Relaxed crystal structures

WReSi4 (P4/mmm), relaxed in r2SCAN:
{"group": "P4/mmm", "cell": {"a": 3.193, "c": 7.785}, "sites": [["Re", "1a", 0, 0, 0], ["W", "1d", 0.5, 0.5, 0.5], ["Si", "2g", 0, 0, 0.333], ["Si", "2h", 0.5, 0.5, 0.1668]]}

Mo2ReSi6 (Fmmm), relaxed in r2SCAN:
{"group": "Fmmm", "cell": {"a": 13.535, "b": 4.511, "c": 7.795}, "sites": [["Re", "4a", 0, 0, 0], ["Mo", "8g", 0.3345, 0, 0], ["Si", "8i", 0, 0, 0.3346], ["Si", "16n", 0.333, 0, 0.3337]]}

W2Re2AlSi7 (Imm2), relaxed in r2SCAN:
{"group": "Imm2", "cell": {"a": 4.52, "b": 9.047, "c": 7.812}, "sites": [["Re", "2a", 0, 0, 0], ["Re", "2b", 0, 0.5, 0.012], ["W", "4d", 0, 0.2532, 0.5079], ["Al", "2a", 0, 0, 0.3377], ["Si", "2a", 0, 0, 0.6669], ["Si", "2b", 0, 0.5, 0.3397], ["Si", "2b", 0, 0.5, 0.6686], ["Si", "4d", 0, 0.2532, 0.8396], ["Si", "4d", 0, 0.2498, 0.1734]]}

W4Mo4Re3Si22 (C2/m), relaxed in r2SCAN:
{"group": "C2/m", "cell": {"a": 16.303, "b": 7.791, "c": 7.149, "beta": 105.26}, "sites": [["Re", "2a", 0, 0, 0], ["W", "4i", 0.0909, 0, 0.4527], ["Mo", "4i", 0.1816, 0, 0.9102], ["W", "4i", 0.2726, 0, 0.3633], ["Re", "4i", 0.3643, 0, 0.8205], ["Mo", "4i", 0.4552, 0, 0.2699], ["Si", "4g", 0, 0.3344, 0], ["Si", "8j", 0.0905, 0.3345, 0.4543], ["Si", "8j", 0.182, 0.3337, 0.9089], ["Si", "8j", 0.2731, 0.3344, 0.3641], ["Si", "8j", 0.3633, 0.3343, 0.8181], ["Si", "8j", 0.4542, 0.3339, 0.2724]]}

TaW8Re4Si26 (I4/m), relaxed in r2SCAN:
{"group": "I4/m", "cell": {"a": 11.554, "c": 7.798}, "sites": [["Ta", "2a", 0, 0, 0], ["Re", "8h", 0.2316, 0.8441, 0], ["W", "8h", 0.3836, 0.0777, 0], ["W", "8h", 0.461, 0.6941, 0], ["Si", "4e", 0, 0, 0.3337], ["Si", "16i", 0.2307, 0.8464, 0.3349], ["Si", "16i", 0.3844, 0.0769, 0.3338], ["Si", "16i", 0.4613, 0.6928, 0.3338]]}

W5Mo4Re3Si24 (C2/m), relaxed in r2SCAN:
{"group": "C2/m", "cell": {"a": 15.583, "b": 9.044, "c": 7.823, "beta": 119.86}, "sites": [["Re", "2a", 0, 0, 0], ["Re", "4i", 0.6666, 0, 0.6663], ["W", "2b", 0, 0.5, 0], ["W", "4i", 0.1666, 0, 0.6664], ["W", "4e", 0.25, 0.25, 0], ["Mo", "8j", 0.0834, 0.25, 0.3335], ["Si", "4i", 0.1673, 0, -0.0001], ["Si", "4i", 0.6672, 0, 0.0001], ["Si", "4i", 0.8342, 0, 0.6665], ["Si", "4i", 0.499, 0, 0.6666], ["Si", "4i", 0.3341, 0, 0.6667], ["Si", "4i", 0.9992, 0, 0.6664], ["Si", "8j", 0.2502, 0.25, 0.3337], ["Si", "8j", 0.9166, 0.25, 0.3336], ["Si", "8j", 0.4169, 0.2499, 0]]}

W4Mo4Re3Si22 (Cm), relaxed in r2SCAN:
{"group": "Cm", "cell": {"a": 10.109, "b": 7.793, "c": 11.525, "beta": 105.26}, "sites": [["Mo", "2a", 0, 0, 0], ["Re", "2a", 0.273, 0, 0.9092], ["Mo", "2a", 0.5453, 0, 0.8192], ["Re", "2a", 0.8182, 0, 0.7307], ["Mo", "2a", 0.0923, 0, 0.6397], ["W", "2a", 0.3626, 0, 0.5467], ["Mo", "2a", 0.6368, 0, 0.4556], ["W", "2a", 0.9095, 0, 0.3649], ["Re", "2a", 0.1814, 0, 0.2732], ["W", "2a", 0.4545, 0, 0.1831], ["W", "2a", 0.7276, 0, 0.0918], ["Si", "4b", 0.0003, 0.3334, 0.0008], ["Si", "4b", 0.2727, 0.3345, 0.9105], ["Si", "4b", 0.5456, 0.3336, 0.8193], ["Si", "4b", 0.8184, 0.3343, 0.7283], ["Si", "4b", 0.0908, 0.334, 0.6379], ["Si", "4b", 0.3637, 0.3347, 0.5464], ["Si", "4b", 0.6364, 0.3342, 0.4566], ["Si", "4b", 0.9098, 0.3342, 0.3649], ["Si", "4b", 0.182, 0.3344, 0.2747], ["Si", "4b", 0.4543, 0.3337, 0.1826], ["Si", "4b", 0.727, 0.3348, 0.0924]]}
